Relaxed structures: C2/m MnPS3(001) on C2/m NiPS3(001)

2 cells of MnPS3(001) on 1 of NiPS3(001), with [100] along [100]; the film is strained by −3.8% and −3.8% in the plane and +4.2% along its normal. The learned potential PET-MAD placed the film on the substrate, for up to three pairs of terminations. DFT then relaxed up to 6 Å on each side of the interface, with the rest of the substrate held and the rest of the film rigid, and the same atoms of each slab alone.

The interface (12 Mn, 16 Ni, 28 P and 84 S atoms), relaxed in r2SCAN+rVV10:
140
Lattice="5.8008 0 0 0 10.0412 0 0 0 56" pbc="T T F"
S 2.509 0.794 6.88
S 5.338 2.51 6.872
S 2.509 4.227 6.88
S 5.409 5.814 6.88
S 2.437 7.531 6.872
S 5.409 9.248 6.88
P 1.52 2.51 7.322
P 4.42 7.531 7.322
Ni 4.413 0.839 8.402
Ni 4.413 4.181 8.402
Ni 1.512 5.86 8.402
Ni 1.512 9.202 8.402
P 1.505 2.51 9.481
P 4.405 7.531 9.481
S 0.516 0.794 9.924
S 3.488 2.51 9.932
S 0.516 4.227 9.924
S 3.416 5.814 9.924
S 0.587 7.531 9.932
S 3.416 9.248 9.924
S 4.422 0.794 13.209
S 1.45 2.51 13.201
S 4.422 4.227 13.209
S 1.521 5.814 13.209
S 4.35 7.531 13.201
S 1.521 9.248 13.209
P 3.433 2.51 13.652
P 0.532 7.531 13.652
Ni 0.525 0.839 14.731
Ni 0.525 4.181 14.731
Ni 3.425 5.86 14.731
Ni 3.425 9.202 14.731
P 3.418 2.51 15.811
P 0.517 7.531 15.811
S 2.429 0.794 16.253
S 5.401 2.51 16.261
S 2.429 4.227 16.253
S 5.329 5.814 16.253
S 2.5 7.531 16.261
S 5.329 9.248 16.253
S 0.534 0.794 19.539
S 3.363 2.51 19.531
S 0.534 4.227 19.539
S 3.434 5.814 19.539
S 0.462 7.531 19.531
S 3.434 9.248 19.539
P 5.345 2.51 19.981
P 2.445 7.531 19.981
Ni 2.438 0.839 21.061
Ni 2.438 4.181 21.061
Ni 5.338 5.86 21.061
Ni 5.338 9.202 21.061
P 5.331 2.51 22.14
P 2.43 7.531 22.14
S 4.342 0.794 22.583
S 1.513 2.51 22.591
S 4.342 4.227 22.583
S 1.441 5.814 22.583
S 4.413 7.531 22.591
S 1.441 9.248 22.583
S 2.449 0.788 25.872
S 5.269 2.51 25.866
S 2.448 4.231 25.872
S 5.35 5.808 25.872
S 2.37 7.531 25.867
S 5.349 9.252 25.872
P 1.457 2.509 26.313
P 4.359 7.53 26.314
Ni 4.351 0.84 27.398
Ni 4.349 4.18 27.398
Ni 1.451 5.86 27.399
Ni 1.449 9.201 27.399
P 1.449 2.507 28.477
P 4.349 7.527 28.478
S 0.454 0.789 28.924
S 3.433 2.509 28.931
S 0.454 4.228 28.922
S 3.354 5.808 28.925
S 0.533 7.529 28.931
S 3.355 9.248 28.922
S 2.436 0.802 32.248
S 5.337 2.47 32.243
S 2.439 4.146 32.245
S 5.336 5.823 32.248
S 2.437 7.49 32.243
S 5.34 9.166 32.244
P 0.503 4.146 32.8
P 3.405 9.166 32.8
Mn 0.503 0.801 33.91
Mn 3.403 2.47 33.91
Mn 3.403 5.821 33.91
Mn 0.503 7.49 33.91
P 0.505 4.145 35.021
P 3.407 9.167 35.02
S 4.373 0.802 35.578
S 1.472 2.469 35.578
S 4.368 4.145 35.571
S 1.472 5.821 35.577
S 4.373 7.491 35.577
S 1.468 9.166 35.57
S 0.548 0.755 38.864
S 3.449 2.513 38.864
S 0.475 4.144 38.872
S 3.449 5.776 38.864
S 0.548 7.534 38.864
S 3.376 9.165 38.872
P 4.389 4.144 39.405
P 1.488 9.165 39.405
Mn 4.391 0.802 40.548
Mn 1.491 2.467 40.548
Mn 1.491 5.822 40.548
Mn 4.391 7.487 40.548
P 4.394 4.144 41.691
P 1.494 9.165 41.691
S 2.434 0.755 42.232
S 5.334 2.513 42.232
S 2.507 4.144 42.224
S 5.334 5.776 42.232
S 2.434 7.534 42.232
S 5.407 9.165 42.224
S 4.436 0.755 45.631
S 1.536 2.513 45.631
S 4.364 4.144 45.639
S 1.536 5.776 45.631
S 4.436 7.534 45.631
S 1.463 9.165 45.639
P 2.476 4.144 46.172
P 5.376 9.165 46.172
Mn 2.479 0.802 47.315
Mn 5.379 2.467 47.315
Mn 5.379 5.822 47.315
Mn 2.479 7.487 47.315
P 2.481 4.144 48.458
P 5.382 9.165 48.458
S 0.521 0.755 48.999
S 3.421 2.513 48.999
S 0.594 4.144 48.991
S 3.421 5.776 48.999
S 0.521 7.534 48.999
S 3.494 9.165 48.991

The strained slab of C2/m MnPS3(001) alone (12 Mn, 12 P and 36 S atoms), relaxed in r2SCAN+rVV10:
60
Lattice="5.8008 0 0 0 10.0412 0 0 0 30.24" pbc="T T F"
S 2.437 0.798 6.703
S 5.338 2.47 6.703
S 2.438 4.144 6.704
S 5.338 5.819 6.702
S 2.438 7.49 6.703
S 5.338 9.164 6.704
P 0.504 4.144 7.261
P 3.404 9.165 7.262
Mn 0.503 0.799 8.368
Mn 3.404 2.468 8.367
Mn 3.405 5.82 8.368
Mn 0.504 7.489 8.368
P 0.507 4.144 9.481
P 3.407 9.164 9.482
S 4.372 0.8 10.038
S 1.473 2.468 10.038
S 4.37 4.144 10.031
S 1.473 5.82 10.037
S 4.373 7.488 10.038
S 1.469 9.165 10.032
S 0.549 0.755 13.436
S 3.45 2.513 13.436
S 0.477 4.144 13.444
S 3.45 5.776 13.436
S 0.549 7.534 13.436
S 3.377 9.165 13.444
P 4.39 4.144 13.977
P 1.49 9.165 13.977
Mn 4.393 0.802 15.12
Mn 1.492 2.467 15.12
Mn 1.492 5.822 15.12
Mn 4.393 7.487 15.12
P 4.395 4.144 16.263
P 1.495 9.165 16.263
S 2.435 0.755 16.804
S 5.335 2.513 16.804
S 2.508 4.144 16.796
S 5.335 5.776 16.804
S 2.435 7.534 16.804
S 5.408 9.165 16.796
S 4.437 0.755 20.203
S 1.537 2.513 20.203
S 4.365 4.144 20.211
S 1.537 5.776 20.203
S 4.437 7.534 20.203
S 1.464 9.165 20.211
P 2.477 4.144 20.744
P 5.378 9.165 20.744
Mn 2.48 0.802 21.887
Mn 5.38 2.467 21.887
Mn 5.38 5.822 21.887
Mn 2.48 7.487 21.887
P 2.482 4.144 23.03
P 5.383 9.165 23.03
S 0.522 0.755 23.571
S 3.423 2.513 23.571
S 0.595 4.144 23.563
S 3.423 5.776 23.571
S 0.522 7.534 23.571
S 3.495 9.165 23.563
